Relaxed structures: GaP0.25Sb0.75/In0.125Al0.875As0.0625P0.9375 on In0.176Ga0.824As(110)

Each layer is strained to the substrate's lattice, and an alloy is one quasirandom cell.

Bulk GaP0.25Sb0.75, strained in its (110) plane (16 Ga, 4 P and 12 Sb atoms), relaxed in r2SCAN+rVV10:
32
Lattice="8.1006 0 0 0 11.456 0 0 0 8.5965" pbc="T T T"
P 1.994 4.243 1.11
Sb 6.094 4.229 1.091
Ga 3.885 5.635 1.096
Ga 0.152 5.674 1.083
P 1.989 10.035 1.099
Sb 6.098 10.046 1.102
Ga 3.894 11.364 1.084
Ga 0.147 0.029 1.214
Ga 1.917 2.883 3.084
P 0.105 1.375 3.188
Sb 4.012 1.376 3.2
Ga 6.248 2.695 3.208
Sb 0.075 7.171 3.204
Sb 3.961 7.164 3.199
Ga 6.066 8.583 3.206
Ga 2.019 8.853 3.221
Ga 0.168 0.063 5.215
Sb 6.104 4.23 5.337
P 1.991 10.042 5.339
Sb 6.093 10.052 5.346
Sb 2.005 4.2 5.364
Ga 0.037 5.796 5.379
Ga 4.02 5.757 5.357
Ga 3.872 11.411 5.368
Sb 0.075 1.345 7.535
Sb 3.969 1.37 7.55
Ga 6.085 2.811 7.513
Sb 3.972 7.178 7.548
Ga 6.092 8.632 7.541
Ga 1.991 8.876 7.516
Sb 0.07 7.17 7.554
Ga 2.007 3.009 7.691

Bulk In0.125Al0.875As0.0625P0.9375, strained in its (110) plane (14 Al, 1 As, 2 In and 15 P atoms), relaxed in r2SCAN+rVV10:
32
Lattice="8.1006 0 0 0 11.456 0 0 0 7.6618" pbc="T T T"
P 2.136 4.239 0.95
Al 8.088 11.429 0.932
Al 4.062 0.005 0.968
P 5.964 4.213 0.96
Al 4.068 5.693 0.97
In 8.085 5.661 0.981
P 6.067 10.036 0.951
P 2.033 10.121 1.039
P 4.059 1.446 2.888
As 8.092 1.479 2.873
Al 2.086 2.862 2.892
Al 6.016 2.85 2.891
P 4.049 7.183 2.873
Al 2.038 8.612 2.886
Al 6.065 8.599 2.886
P 0.006 7.269 2.961
P 2.038 10.138 4.708
P 2.03 4.33 4.795
P 6.071 4.305 4.782
Al 4.067 5.699 4.777
Al 8.083 5.704 4.768
P 6.057 10.053 4.795
Al 8.087 11.433 4.814
Al 4.061 11.454 4.78
P 7.995 7.174 6.617
P 4.051 1.429 6.691
P 8.099 1.451 6.703
Al 2.044 2.824 6.685
Al 6.057 2.819 6.684
P 4.156 7.092 6.706
In 2.047 8.562 6.694
Al 6.055 8.586 6.692

A superlattice of the two layers (28 Al, 2 As, 32 Ga, 4 In, 38 P and 24 Sb atoms), relaxed in r2SCAN:
128
Lattice="8.1006 0 0 0 11.456 0 0 0 32.5166" pbc="T T T"
Ga 3.939 0.051 0.929
P 1.991 4.25 0.993
Ga 0.112 5.701 0.963
Ga 3.921 5.653 0.997
Sb 6.102 10.066 1.004
Ga 0.11 0.16 1.11
Sb 6.095 4.2 1.105
P 2.004 10.18 1.194
Ga 1.918 2.954 3.019
P 0.099 1.437 3.144
Sb 4.016 1.43 3.131
Sb 0.085 7.239 3.093
Sb 3.955 7.22 3.107
Ga 6.063 8.658 3.158
Ga 2.028 8.944 3.249
Ga 6.248 2.75 3.256
Ga 0.166 0.12 5.169
Ga 3.874 0.014 5.307
Sb 2.003 4.263 5.31
Sb 6.108 4.321 5.341
Ga 4.012 5.832 5.287
Ga 0.049 5.883 5.289
Sb 6.093 10.105 5.315
P 1.992 10.105 5.351
Sb 0.071 1.409 7.49
Sb 3.976 1.439 7.492
Ga 6.088 2.889 7.509
Sb 0.073 7.236 7.485
Sb 3.974 7.241 7.495
Ga 6.093 8.697 7.522
Ga 1.996 8.939 7.51
Ga 2.006 3.072 7.647
Ga 0.151 5.742 9.611
Ga 3.886 5.708 9.646
Ga 3.901 11.439 9.633
P 1.994 4.315 9.66
Sb 6.094 4.301 9.685
P 1.994 10.109 9.668
Sb 6.096 10.096 9.697
Ga 0.141 0.093 9.767
P 0.11 1.453 11.73
Sb 4.003 1.467 11.744
Ga 1.91 2.98 11.653
Sb 0.091 7.221 11.744
Ga 6.251 2.759 11.799
Sb 3.952 7.216 11.766
Ga 6.071 8.618 11.808
Ga 2.023 8.926 11.783
Ga 0.151 0.163 13.753
Ga 3.895 0.037 13.898
Sb 6.107 4.266 13.949
Ga 4.032 5.791 13.916
Ga 0.018 5.857 13.927
P 1.996 10.142 13.874
Sb 6.098 10.124 13.931
Sb 1.996 4.246 13.978
Sb 0.014 7.311 16.046
Ga 2.039 8.899 15.978
Sb 4.038 1.344 16.147
Sb 0.018 1.38 16.097
Sb 4.023 7.218 16.096
Ga 6.06 2.944 16.206
Ga 6.049 8.817 16.218
Ga 2.046 2.956 16.273
P 2.039 9.981 18.14
P 2.134 4.234 18.25
P 5.965 4.236 18.189
In 0.006 5.635 18.239
Al 0.007 11.269 18.229
Al 4.04 5.656 18.263
P 6.062 9.996 18.274
Al 4.043 11.316 18.316
P 4.055 1.398 20.14
As 8.094 1.425 20.085
Al 2.083 2.795 20.134
Al 6.016 2.799 20.083
P 4.051 7.127 20.147
Al 2.035 8.516 20.052
Al 6.067 8.512 20.147
P 0.002 7.209 20.231
P 2.037 10.08 21.871
P 6.07 4.232 21.998
P 2.027 4.263 22.037
Al 4.066 5.625 22.026
Al 8.082 5.633 22.017
P 6.057 9.998 22.03
Al 4.06 11.397 22.018
Al 8.086 11.378 22.035
P 0.001 1.383 23.937
P 4.046 1.363 23.929
Al 6.056 2.749 23.902
Al 2.041 2.759 23.922
P 4.151 7.034 23.94
P 7.995 7.111 23.859
In 2.042 8.512 23.889
Al 6.055 8.524 23.92
P 2.134 4.171 25.847
P 5.964 4.15 25.834
P 6.066 9.976 25.833
Al 8.087 11.365 25.834
Al 4.065 5.63 25.862
In 8.087 5.601 25.89
P 2.029 10.05 25.929
Al 4.059 11.392 25.859
P 4.063 1.371 27.776
As 8.085 1.405 27.79
Al 2.087 2.781 27.779
Al 6.012 2.79 27.765
P 4.052 7.127 27.758
Al 2.037 8.543 27.791
Al 6.062 8.547 27.762
P 8.098 7.214 27.871
P 2.032 4.282 29.649
P 6.065 4.257 29.642
P 2.038 10.057 29.635
Al -0.001 5.628 29.658
Al 4.048 5.644 29.656
P 6.058 9.973 29.683
Al 0.001 11.345 29.738
Al 4.046 11.384 29.674
P 4.001 1.437 31.518
Al 6.079 2.694 31.472
Al 6.079 8.388 31.495
P 0.045 1.421 31.589
Al 2.015 2.838 31.556
P 4.094 7.035 31.585
P 8.053 7.041 31.555
In 2.016 8.56 31.696
